Relaxed structures from a DFT study of these cases:
- an O vacancy with added N near the interface of amorphous Al2O3 on amorphous InGaZn4O7
- an O vacancy near the interface of amorphous Al2O3 on amorphous InGaZn4O7

They can include metastable forms and reference structures, such as a clean host or a free molecule. Learned potentials proposed many of the starting structures, and made any amorphous part.

A periodic cell (Al52Ga11In11NO154Zn44, charge -1), relaxed in r2SCAN:
273
Lattice="11 0 0 0 11 0 0 0 25.5228" pbc="T T T"
Al 3.615 1.348 0.042
Zn 3.701 4.449 0.039
Zn 0.564 1.362 0.203
N 5.646 4.085 0.235
O 8.486 7.643 0.172
Al 10.632 4.589 0.361
Zn 2.208 6.953 0.383
Zn 10.453 7.87 0.433
Zn 5.079 8.649 0.388
Ga 6.656 0.485 0.511
In 7.279 5.635 0.552
O 7.004 9.707 0.573
O 3.196 8.853 0.785
Zn 8.616 2.306 1.433
O 5.981 7.2 1.441
O 2.95 5.599 1.458
O 3.939 1.815 1.707
O 10.444 1.577 1.828
O 6.885 1.347 2.116
O 7.845 3.969 2.149
O 0.865 7.609 2.076
In 7.737 8.388 2.112
In 5.716 3.217 2.225
O 10.845 4.486 2.154
Zn 4.427 6.505 2.38
Zn 1.336 5.71 2.605
Zn 2.349 8.884 2.621
O 8.814 6.731 2.822
Zn 10.715 10.918 2.788
O 9.516 9.427 2.91
Ga 3.048 0.939 3.062
O 1.668 10.669 3.051
Zn 0.345 2.79 3.17
O 4.874 4.899 3.354
Zn 10.454 7.714 3.515
O 3.781 7.909 3.63
O 6.936 9.557 3.637
In 8.985 4.833 3.675
Zn 6.303 0.619 3.831
O 2.166 2.42 3.828
O 4.399 10.971 3.845
O 5.489 2.518 4.358
Zn 5.258 8.953 4.436
O 1.95 5.446 4.47
In 3.46 3.838 4.64
Ga 8.638 10.003 4.571
O 10.229 3.342 4.733
O 10.289 0.158 4.798
Zn 5.745 5.76 4.846
O 0.909 8.358 4.832
Zn 2.6 7.283 5.076
O 9.981 6.25 5.201
Zn 1.027 10.309 5.179
O 7.667 0.429 5.334
O 7.564 5.009 5.293
O 6.364 7.38 5.598
Zn 4.3 0.518 5.709
In 0.405 4.79 5.8
O 8.936 8.632 5.777
Zn 9.447 1.575 5.892
Ga 8.148 6.851 5.911
O 4.652 4.646 6.11
O 2.441 0.219 6.185
In 6.463 3.24 6.156
O 5.065 9.75 6.215
In 10.764 7.912 6.596
O 1.861 3.558 6.693
O 3.269 7.711 6.835
Zn 6.66 10.787 6.888
O 5.411 1.46 7.036
Zn 1.534 1.64 7.014
O 8.213 2.455 7.13
Zn 5.356 8.133 7.236
Zn 2.832 9.585 7.399
O 0.623 6.151 7.488
O 0.786 9.458 7.48
O 10.725 1.477 7.599
O 8.741 6.899 7.756
Zn 4.7 5.104 7.983
O 6.277 4.036 8.208
Zn 2.377 6.788 8.246
O 6.777 9.639 8.435
Zn 9.713 2.865 8.527
Ga 1.999 3.824 8.543
O 5.601 6.755 8.547
Zn 4.25 1.172 8.563
Zn 0.066 10.826 8.621
Zn 6.998 2.327 8.757
Zn 7.322 5.629 8.829
O 2.591 2.109 8.914
O 3.862 10.289 8.918
Zn 10.271 5.725 8.95
In 8.355 8.509 9.146
O 3.146 5.108 9.153
O 8.817 4.474 9.333
O 0.419 3.987 9.438
O 9.533 10.136 9.693
O 5.696 1.395 9.927
O 2.404 7.708 9.886
O 8.566 2.043 10.057
Zn 5.711 10.231 10.066
O 1.177 10.963 10.25
O 10.45 7.139 10.27
O 7.537 7.082 10.429
Zn 5.531 7.282 10.399
In 2.859 9.61 10.682
Ga 8.574 0.376 10.81
In 2.146 1.697 10.982
Ga 8.431 3.681 11.084
Ga 1.094 7.261 11.062
Zn 3.477 5.114 11.217
O 6.61 3.909 11.336
O 4.782 8.85 11.251
O 7.187 10.372 11.347
Ga 5.421 2.477 11.375
Zn 0.416 4.402 11.381
Zn 10.796 9.983 11.396
O 3.721 3.192 11.555
Zn 8.988 6.952 11.732
O 3.485 0.314 11.815
O 9.608 4.933 11.838
O 4.943 6.144 11.95
O 1.2 8.814 12.044
O 1.709 5.768 12.057
O 9.791 0.428 12.176
O 0.732 2.664 12.171
O 9.401 8.652 12.65
Zn 6.479 5.307 12.757
O 8.448 2.637 12.867
Zn 4.737 7.849 12.977
Zn 7.743 9.586 13.012
O 5.636 1.623 13.116
Ga 10.178 1.988 13.126
Al 4.123 0.535 13.412
O 8.004 6.237 13.601
Zn 0.015 8.586 13.683
Zn 9.664 5.282 13.787
O 3.01 7.533 13.874
Zn 4.295 3.274 14.006
Al 2.002 6.072 14.016
Ga 7.106 2.423 14.098
Zn 1.569 2.679 14.143
O 6.346 8.334 14.091
O 2.707 4.425 14.223
O 0.216 6.67 14.222
O 3.193 1.661 14.291
O 6.175 4.074 14.313
O 4.228 9.985 14.329
O 0.191 1.247 14.419
O 10.508 3.723 14.389
O 7.209 10.652 14.591
O 1.238 9.626 14.827
Al 2.858 8.922 14.937
Al 7.57 7.317 14.958
Al 5.792 9.768 15.241
Al 0.36 10.992 15.55
O 7.792 1.899 15.751
O 9.045 7.813 15.838
O 9.704 10.415 15.942
Al 8.125 0.191 15.966
Al 5.881 4.779 16.034
O 4.327 5.69 15.986
O 1.817 6.016 15.984
Al 0.177 6.714 16.049
O 4.576 3.247 16.13
Al 10.743 3.761 16.108
Al 2.956 4.423 16.13
O 1.479 3.246 16.25
O 6.79 6.381 16.203
O 5.318 0.165 16.543
O 10.102 5.412 16.582
O 3.176 8.42 16.587
O 6.387 8.915 16.683
O 7.386 4.159 16.962
Al 9.721 8.964 16.964
O 0.895 0.521 17.059
Al 4.82 1.789 17.085
O 0.325 8.198 17.063
O 9.833 2.855 17.245
Al 3.479 6.49 17.38
Al 1.602 1.989 17.526
Al 7.94 2.53 17.522
Al 8.54 5.367 17.528
O 7.728 0.045 17.716
Al 6.399 7.46 17.77
Al 1.915 8.662 17.836
O 3.274 1.532 17.927
O 3.048 4.72 17.916
Al 6.074 10.261 17.97
O 6.144 2.342 18.187
O 5.001 6.554 18.401
O 7.761 6.6 18.54
O 2.399 7.191 18.615
O 9.467 9.451 18.655
O 2.226 10.046 18.843
O 1.075 2.935 18.916
O 5.949 8.824 19.046
O 8.757 1.916 19.109
Al 10.181 3.075 19.111
O 9.164 4.586 19.083
Al 8.93 0.154 19.248
O 5.088 0.139 19.33
Al 3.329 0.36 19.26
Al 2.487 4.185 19.475
Al 5.719 3.093 19.711
O 6.434 4.691 20.031
Al 5.168 5.929 20.046
O 3.914 3.093 20.083
O 1.11 5.284 20.071
Al 8.174 5.639 20.135
O 0.723 8.42 20.128
Al 9.998 8.536 20.056
O 10.677 0.259 20.254
Al 2.008 6.955 20.328
O 9.304 7.035 20.429
Al 1.187 10.148 20.431
Al 5.009 8.655 20.541
O 3.546 5.578 20.611
O 7.747 10.787 20.558
O 2.446 0.431 20.803
Al 6.103 0.342 20.884
O 10.519 3.021 20.946
O 3.283 8.344 20.963
O 5.88 2.066 21.137
O 5.835 7.167 21.132
Al 0.557 4.352 21.438
O 9.546 9.205 21.647
Al 10.738 1.422 21.683
O 5.282 9.974 21.66
Al 4.218 2.623 21.833
O 2.179 3.758 22.05
O 8.408 5.552 21.981
O 1.814 6.644 22.132
Al 9.024 7.304 22.166
Al 8.383 10.445 22.246
O 0.948 10.069 22.368
O 9.233 1.086 22.528
Al 3.277 5.337 22.503
Al 2.339 0.323 22.607
Al 2.956 8.071 22.745
O 3.951 1.147 22.782
O 4.694 4.078 22.764
O 1.06 1.624 22.949
O 7.615 8.004 22.924
O 6.826 0.319 22.981
O 10.777 4.815 22.97
Al 5.963 7.239 23.007
O 4.202 6.838 23.12
O 7.566 3.36 23.33
Al 8.93 4.597 23.339
O 10.42 7.487 23.268
Al 10.606 9.304 23.386
Al 5.061 10.55 23.396
Al 7.905 1.651 23.549
O 3.252 9.835 23.487
Al 0.807 6.349 23.662
Al 1.661 3.293 23.812
Al 6.038 4.207 23.927
O 8.95 9.916 23.92
O 6.585 5.873 23.98
O 2.284 5.105 24.09
O 5.746 8.847 24.093
O 1.933 7.854 24.23
Al 7.682 8.84 24.561
O 3.042 2.768 24.788
Al 2.104 9.557 25.017
O 5.047 0.399 25.086
O 0.389 3.186 25.119
O 9.029 4.725 25.125
O 0.28 9.506 25.098
O 8.028 1.467 25.274
O 0.311 6.142 25.422
O 2.159 0.325 25.454

A periodic cell (Al52Ga11In11NO154Zn44, net moment 1 μB), relaxed in r2SCAN:
273
Lattice="11 0 0 0 11 0 0 0 25.5228" pbc="T T T"
Zn 3.567 4.434 0.015
Al 3.599 1.336 0.06
Zn 0.543 1.327 0.218
N 5.453 3.884 0.17
O 8.561 7.759 0.178
Al 10.687 4.571 0.348
Zn 2.227 6.981 0.393
Zn 10.515 7.903 0.45
Zn 5.08 8.628 0.384
Ga 6.634 0.506 0.52
O 6.989 9.73 0.581
In 7.607 5.826 0.674
O 3.199 8.846 0.788
Zn 8.607 2.309 1.431
O 6.01 7.185 1.429
O 2.956 5.612 1.455
O 3.94 1.834 1.716
O 10.417 1.559 1.843
O 6.874 1.368 2.127
O 7.776 3.999 2.071
O 10.847 4.472 2.139
O 0.852 7.614 2.088
In 7.734 8.459 2.13
In 5.687 3.211 2.288
Zn 4.447 6.513 2.381
Zn 1.336 5.706 2.596
O 8.706 6.615 2.575
Zn 2.351 8.899 2.635
Zn 10.717 10.901 2.818
O 9.526 9.375 2.96
O 1.664 10.677 3.048
Ga 3.039 0.946 3.074
Zn 0.331 2.782 3.172
O 4.851 4.895 3.358
Zn 10.468 7.689 3.534
O 3.786 7.912 3.622
In 8.943 4.824 3.654
O 6.937 9.583 3.663
O 2.156 2.434 3.819
O 4.402 10.981 3.839
Zn 6.308 0.627 3.852
O 5.494 2.518 4.383
O 1.936 5.468 4.459
Zn 5.243 8.968 4.452
Ga 8.639 10.019 4.61
O 10.199 3.369 4.714
In 3.414 3.853 4.683
O 10.278 0.167 4.805
O 0.915 8.371 4.847
Zn 5.722 5.768 4.857
O 9.95 6.303 5.053
Zn 2.599 7.303 5.079
O 7.555 5.026 5.282
Zn 1.008 10.316 5.251
O 7.662 0.441 5.362
O 6.349 7.396 5.586
Zn 4.308 0.548 5.706
In 0.372 4.824 5.765
O 8.92 8.641 5.802
Zn 9.437 1.581 5.916
Ga 8.123 6.866 5.924
O 4.644 4.656 6.116
O 2.454 0.257 6.174
In 6.456 3.249 6.18
O 5.048 9.766 6.223
In 10.751 7.945 6.608
O 1.844 3.587 6.661
O 3.269 7.725 6.833
Zn 6.646 10.798 6.915
O 5.413 1.47 7.045
Zn 1.536 1.659 7.019
O 8.213 2.483 7.137
Zn 5.369 8.158 7.259
O 0.585 6.168 7.439
O 0.786 9.521 7.424
Zn 2.86 9.609 7.388
O 10.722 1.494 7.59
O 8.749 6.894 7.741
Zn 4.689 5.115 7.996
O 6.261 4.041 8.216
Zn 2.362 6.796 8.226
O 6.766 9.606 8.426
Zn 9.719 2.877 8.537
Ga 1.989 3.839 8.523
O 5.6 6.758 8.546
Zn 4.25 1.19 8.576
Zn 0.067 10.847 8.625
Zn 7.005 2.345 8.778
O 2.578 2.123 8.889
Zn 7.308 5.628 8.854
Zn 10.252 5.729 8.946
O 3.864 10.304 8.921
O 3.123 5.129 9.139
In 8.361 8.508 9.168
O 8.802 4.476 9.339
O 0.406 4.01 9.41
O 9.534 10.147 9.679
O 2.359 7.737 9.849
O 5.704 1.393 9.93
O 8.572 2.045 10.061
Zn 5.704 10.228 10.068
O 10.429 7.159 10.244
O 1.176 10.973 10.245
O 7.532 7.074 10.429
Zn 5.527 7.28 10.401
In 2.853 9.613 10.683
Ga 8.572 0.376 10.809
In 2.151 1.702 10.974
Ga 1.075 7.271 11.046
Ga 8.43 3.683 11.096
Zn 3.468 5.112 11.222
O 4.77 8.845 11.248
O 6.608 3.909 11.336
O 7.196 10.344 11.328
Ga 5.418 2.478 11.378
Zn 0.414 4.403 11.368
Zn 10.796 9.995 11.4
O 3.715 3.19 11.515
Zn 8.982 6.948 11.739
O 3.488 0.317 11.81
O 9.611 4.942 11.832
O 4.939 6.14 11.944
O 1.7 5.777 12.036
O 1.195 8.817 12.037
O 9.782 0.429 12.179
O 0.73 2.668 12.153
O 9.401 8.651 12.641
Zn 6.473 5.306 12.761
O 8.454 2.644 12.868
Zn 4.735 7.844 12.979
Zn 7.741 9.578 13.012
O 5.641 1.623 13.114
Ga 10.185 1.99 13.123
Al 4.126 0.533 13.41
O 8.002 6.231 13.601
Zn 0.012 8.588 13.681
Zn 9.665 5.278 13.784
O 3.006 7.531 13.864
Zn 4.308 3.268 14.033
Al 1.996 6.072 14.005
Ga 7.112 2.423 14.099
Zn 1.576 2.684 14.134
O 6.34 8.317 14.098
O 2.722 4.43 14.208
O 0.21 6.67 14.209
O 3.2 1.663 14.288
O 6.183 4.072 14.319
O 4.227 9.981 14.323
O 0.208 1.243 14.404
O 10.521 3.722 14.38
O 7.208 10.632 14.593
O 1.238 9.62 14.828
Al 2.858 8.916 14.93
Al 7.573 7.309 14.962
Al 5.786 9.755 15.244
Al 0.366 10.994 15.544
O 7.797 1.887 15.748
O 9.048 7.818 15.832
O 9.712 10.416 15.945
Al 8.128 0.179 15.962
Al 5.89 4.772 16.042
O 4.344 5.698 15.993
O 1.81 6.006 15.965
Al 0.173 6.71 16.037
O 4.584 3.249 16.137
Al 10.751 3.767 16.099
Al 2.956 4.44 16.122
O 1.488 3.252 16.241
O 6.826 6.367 16.227
O 5.322 0.155 16.54
O 10.095 5.412 16.574
O 3.186 8.411 16.579
O 6.361 8.894 16.693
O 7.386 4.147 16.971
Al 9.729 8.961 16.962
O 0.899 0.526 17.054
Al 4.827 1.781 17.082
O 0.329 8.186 17.06
O 9.845 2.854 17.232
Al 3.51 6.493 17.396
Al 1.61 1.993 17.512
Al 7.952 2.524 17.513
Al 8.532 5.37 17.523
O 7.732 0.013 17.711
Al 6.418 7.455 17.791
Al 1.921 8.648 17.817
O 3.278 1.527 17.921
O 3.057 4.73 17.909
Al 6.073 10.242 17.967
O 6.155 2.323 18.187
O 5.021 6.55 18.428
O 7.778 6.599 18.566
O 2.418 7.195 18.619
O 9.47 9.421 18.663
O 2.208 10.029 18.832
O 1.086 2.935 18.909
O 8.774 1.898 19.089
Al 10.188 3.067 19.091
O 9.165 4.571 19.079
O 5.983 8.816 19.075
Al 8.932 0.135 19.23
Al 3.317 0.339 19.237
O 5.075 0.121 19.315
Al 2.497 4.179 19.458
Al 5.73 3.09 19.7
O 6.449 4.682 20.044
O 3.927 3.1 20.071
O 1.132 5.285 20.064
Al 8.181 5.612 20.145
Al 5.189 5.925 20.074
O 0.721 8.4 20.148
Al 9.993 8.491 20.058
O 10.666 0.243 20.254
Al 2.022 6.955 20.329
Al 1.173 10.135 20.415
O 9.337 6.976 20.467
O 7.746 10.803 20.549
O 3.563 5.579 20.624
Al 5.04 8.638 20.568
Al 6.092 0.338 20.846
O 2.438 0.417 20.782
O 10.526 3.02 20.933
O 3.309 8.333 20.978
O 5.885 2.059 21.128
O 5.853 7.149 21.191
Al 0.573 4.346 21.416
O 9.501 9.173 21.64
Al 10.74 1.419 21.662
O 5.299 9.979 21.662
Al 4.226 2.623 21.816
O 2.194 3.742 22.038
O 8.362 5.534 22.026
O 1.832 6.633 22.139
Al 9.022 7.283 22.191
Al 8.396 10.48 22.22
O 0.941 10.061 22.356
O 9.236 1.112 22.522
Al 3.281 5.327 22.494
Al 2.342 0.31 22.578
O 3.953 1.143 22.758
O 4.719 4.082 22.753
Al 2.972 8.062 22.751
O 1.062 1.609 22.928
O 6.835 0.318 23.001
O 10.794 4.8 22.957
O 7.628 7.904 23.03
Al 5.964 7.21 23.092
O 4.207 6.815 23.162
Al 8.973 4.562 23.329
O 10.434 7.482 23.271
O 7.574 3.359 23.36
Al 10.607 9.299 23.373
Al 5.064 10.571 23.386
O 3.251 9.842 23.488
Al 7.909 1.643 23.558
Al 0.82 6.35 23.661
Al 1.646 3.248 23.774
Al 6.053 4.197 23.919
O 8.953 9.937 23.89
O 2.275 5.076 24.081
O 5.746 8.86 24.097
O 6.528 5.853 24.233
O 1.94 7.855 24.232
Al 7.69 8.886 24.56
O 3.021 2.726 24.763
Al 2.112 9.564 25.011
O 5.04 0.421 25.084
O 0.394 3.15 25.107
O 9.08 4.722 25.115
O 0.288 9.527 25.083
O 8.018 1.471 25.285
O 0.337 6.141 25.427
O 2.155 0.312 25.503

A periodic cell (Al52Ga11In11NO154Zn44, charge +2, net moment 1 μB), relaxed in r2SCAN:
273
Lattice="11 0 0 0 11 0 0 0 25.5228" pbc="T T T"
O 2.208 0.445 0.069
Al 3.626 1.514 0.144
O 8.562 7.734 0.23
Zn 0.555 1.38 0.281
Zn 2.225 7.08 0.42
O 6.294 4.327 0.515
Al 10.849 4.579 0.468
Zn 10.539 7.93 0.548
Zn 5.058 8.626 0.487
Ga 6.636 0.554 0.573
O 7.016 9.785 0.684
O 3.178 8.914 0.803
In 7.833 5.758 1.016
O 3.086 5.673 1.369
O 6.092 7.213 1.43
Zn 8.665 2.315 1.489
O 4.024 2.041 1.771
O 10.471 1.602 1.893
O 0.922 7.618 2.109
O 6.891 1.416 2.168
O 0.027 4.5 2.228
In 7.788 8.486 2.195
O 7.936 3.912 2.385
Zn 4.54 6.524 2.4
In 5.801 3.236 2.526
Zn 1.521 5.725 2.636
O 8.765 6.626 2.719
Zn 2.404 8.947 2.7
Zn 10.807 10.919 2.842
O 9.612 9.383 2.958
O 1.75 10.743 3.03
Ga 3.121 1.015 3.097
Zn 0.417 2.795 3.25
O 4.935 4.937 3.427
Zn 10.573 7.721 3.611
O 3.865 7.94 3.613
O 7.016 9.607 3.717
O 4.49 0.022 3.796
Zn 6.405 0.595 3.887
O 2.241 2.469 3.879
In 9.07 4.829 3.872
O 5.5 2.514 4.528
O 2.07 5.504 4.497
Zn 5.296 8.998 4.486
Ga 8.741 10.05 4.635
O 10.362 0.188 4.814
O 10.339 3.37 4.829
In 3.488 3.866 4.797
Zn 5.786 5.833 4.944
O 1.024 8.408 4.862
O 10.095 6.313 5.106
Zn 2.705 7.339 5.108
Zn 1.078 10.349 5.326
O 7.751 0.466 5.379
O 7.628 5.103 5.412
O 6.421 7.476 5.614
Zn 4.418 0.65 5.682
In 0.519 4.863 5.827
O 9.043 8.645 5.773
Zn 9.532 1.612 5.94
Ga 8.18 6.939 6.005
O 2.567 0.325 6.156
O 4.741 4.707 6.178
O 5.076 9.832 6.227
In 6.532 3.298 6.269
O 1.994 3.616 6.688
In 10.847 7.965 6.658
O 3.383 7.749 6.849
Zn 6.715 10.828 6.925
Zn 1.631 1.689 7.033
O 5.516 1.491 7.102
O 8.292 2.499 7.156
Zn 5.469 8.219 7.298
Zn 3.012 9.66 7.333
O 0.9 9.576 7.382
O 0.699 6.197 7.487
O 10.819 1.528 7.587
O 8.87 6.969 7.777
Zn 4.771 5.136 8.061
Zn 2.478 6.828 8.242
O 6.322 4.037 8.297
O 6.822 9.579 8.387
Zn 9.799 2.902 8.536
Zn 4.317 1.201 8.592
Ga 2.077 3.859 8.558
O 5.69 6.777 8.553
Zn 0.159 10.87 8.604
Zn 7.072 2.321 8.794
O 2.666 2.148 8.93
Zn 7.375 5.636 8.905
O 3.941 10.315 8.925
Zn 10.321 5.751 8.963
O 3.2 5.147 9.182
In 8.409 8.538 9.246
O 8.878 4.489 9.332
O 0.478 4.017 9.41
O 9.633 10.164 9.642
O 2.415 7.747 9.864
O 5.775 1.367 9.951
O 8.651 2.047 10.048
Zn 5.746 10.219 10.039
O 1.239 10.984 10.235
O 10.478 7.174 10.264
Zn 5.589 7.289 10.408
O 7.586 7.056 10.451
In 2.907 9.62 10.668
Ga 8.646 0.371 10.762
In 2.2 1.704 10.986
Ga 8.483 3.674 11.082
Ga 1.126 7.278 11.051
Zn 3.513 5.119 11.221
O 4.822 8.853 11.244
O 7.318 10.234 11.201
O 6.66 3.901 11.314
Ga 5.484 2.464 11.375
Zn 0.477 4.382 11.37
Zn 10.874 10.019 11.385
O 3.791 3.198 11.617
Zn 9.043 6.917 11.745
O 3.523 0.316 11.805
O 9.674 4.913 11.815
O 4.986 6.131 11.932
O 1.746 5.774 12.025
O 1.246 8.829 12.038
O 9.796 0.393 12.184
O 0.764 2.637 12.158
Zn 6.51 5.281 12.735
O 9.435 8.61 12.664
O 8.46 2.613 12.845
Zn 4.746 7.822 12.942
Zn 7.815 9.595 12.945
O 5.684 1.563 13.085
Ga 10.195 1.968 13.118
Al 4.16 0.526 13.399
O 8.044 6.175 13.567
Zn 0.057 8.573 13.655
Zn 9.714 5.231 13.755
O 3.035 7.517 13.847
Zn 4.264 3.292 13.87
Al 2.008 6.069 13.976
O 6.391 8.289 14.02
Ga 7.111 2.395 14.067
Zn 1.584 2.612 14.13
O 2.685 4.413 14.195
O 0.225 6.636 14.158
O 3.242 1.653 14.294
O 10.511 3.638 14.34
O 6.144 4.027 14.278
O 4.264 9.963 14.299
O 0.198 1.181 14.403
O 7.255 10.639 14.53
O 1.262 9.578 14.836
Al 7.625 7.289 14.883
Al 2.889 8.903 14.905
Al 5.855 9.71 15.116
Al 0.365 10.933 15.54
O 7.779 1.871 15.728
O 9.101 7.718 15.815
Al 8.181 0.177 15.904
O 4.337 5.696 15.922
Al 5.83 4.706 15.987
O 1.811 6.042 15.951
Al 0.13 6.697 15.979
O 9.718 10.341 15.966
O 4.543 3.237 16.145
Al 10.724 3.683 16.056
Al 2.947 4.421 16.068
O 6.903 6.284 16.149
O 1.477 3.223 16.212
O 5.301 0.13 16.547
O 10.067 5.34 16.452
O 6.513 8.879 16.546
O 3.196 8.407 16.567
O 0.915 0.485 17.036
O 7.291 4.086 16.984
Al 9.684 8.888 16.994
Al 4.774 1.759 17.063
O 0.297 8.146 17.055
O 9.822 2.767 17.195
Al 8.432 5.413 17.242
Al 3.447 6.511 17.3
Al 1.598 1.964 17.475
Al 7.919 2.467 17.509
O 7.76 0.035 17.669
Al 6.386 7.464 17.66
O 3.01 4.761 17.844
Al 1.88 8.641 17.757
Al 6.157 10.216 17.809
O 3.256 1.471 17.963
O 6.09 2.236 18.22
O 5.022 6.526 18.294
O 7.84 6.69 18.403
O 2.402 7.218 18.602
O 9.309 9.264 18.707
O 1.053 2.933 18.852
O 9.124 4.561 18.92
O 5.869 8.849 18.854
O 2.044 9.974 18.856
Al 10.145 3.046 19.039
O 8.736 1.88 19.102
Al 8.866 0.091 19.263
Al 3.128 0.302 19.29
Al 2.409 4.179 19.341
Al 5.667 3.156 19.65
O 4.806 10.882 19.688
Al 8.057 5.601 19.797
O 3.877 3.231 19.997
O 6.411 4.809 20.03
Al 5.11 6.102 19.999
O 1.109 5.256 20.078
Al 9.751 8.245 20.107
O 0.498 8.255 20.169
O 10.517 0.144 20.263
Al 1.934 6.972 20.292
Al 4.816 8.986 20.304
Al 1.005 10.004 20.427
O 7.609 10.814 20.547
O 3.512 5.77 20.603
O 9.03 6.709 20.747
O 2.16 0.449 20.768
O 10.533 2.977 20.902
O 3.117 8.575 20.934
O 5.705 7.444 20.964
Al 6.008 0.407 21.06
O 5.82 2.169 21.094
Al 0.593 4.279 21.417
Al 10.726 1.365 21.633
O 9.23 9.004 21.621
Al 4.125 2.785 21.759
O 5.337 9.786 21.864
O 2.269 3.715 22.033
O 1.775 6.742 22.123
Al 8.342 10.442 22.177
Al 3.325 5.537 22.429
Al 8.764 7.256 22.431
O 0.814 10.006 22.372
Al 2.268 0.356 22.54
O 9.249 1.009 22.525
O 4.838 4.328 22.491
O 3.936 1.18 22.602
Al 5.659 8.081 22.684
Al 2.791 8.239 22.705
O 6.756 0.417 22.929
O 10.77 4.827 22.919
O 7.94 5.609 22.884
O 1.034 1.634 22.96
O 4.197 7.11 23.082
Al 6.468 4.531 23.194
O 7.341 7.956 23.173
O 7.772 3.278 23.283
O 10.304 7.49 23.361
Al 10.548 9.299 23.498
O 3.14 9.995 23.518
Al 4.963 10.744 23.498
Al 7.959 1.579 23.588
Al 9.119 4.483 23.57
Al 0.793 6.42 23.662
Al 1.744 3.278 23.78
O 8.854 9.908 23.89
O 2.3 5.18 23.976
O 1.857 7.96 24.238
O 5.626 9.156 24.245
O 3.203 2.863 24.694
Al 7.6 8.917 24.685
N 5.609 4.699 24.928
O 5.058 0.64 25.113
O 0.539 3.209 25.131
Al 2.087 9.685 25.078
O 0.252 9.629 25.168
O 8.047 1.468 25.319
O 9.185 4.594 25.341
Zn 3.683 4.67 25.321
O 0.367 6.163 25.436
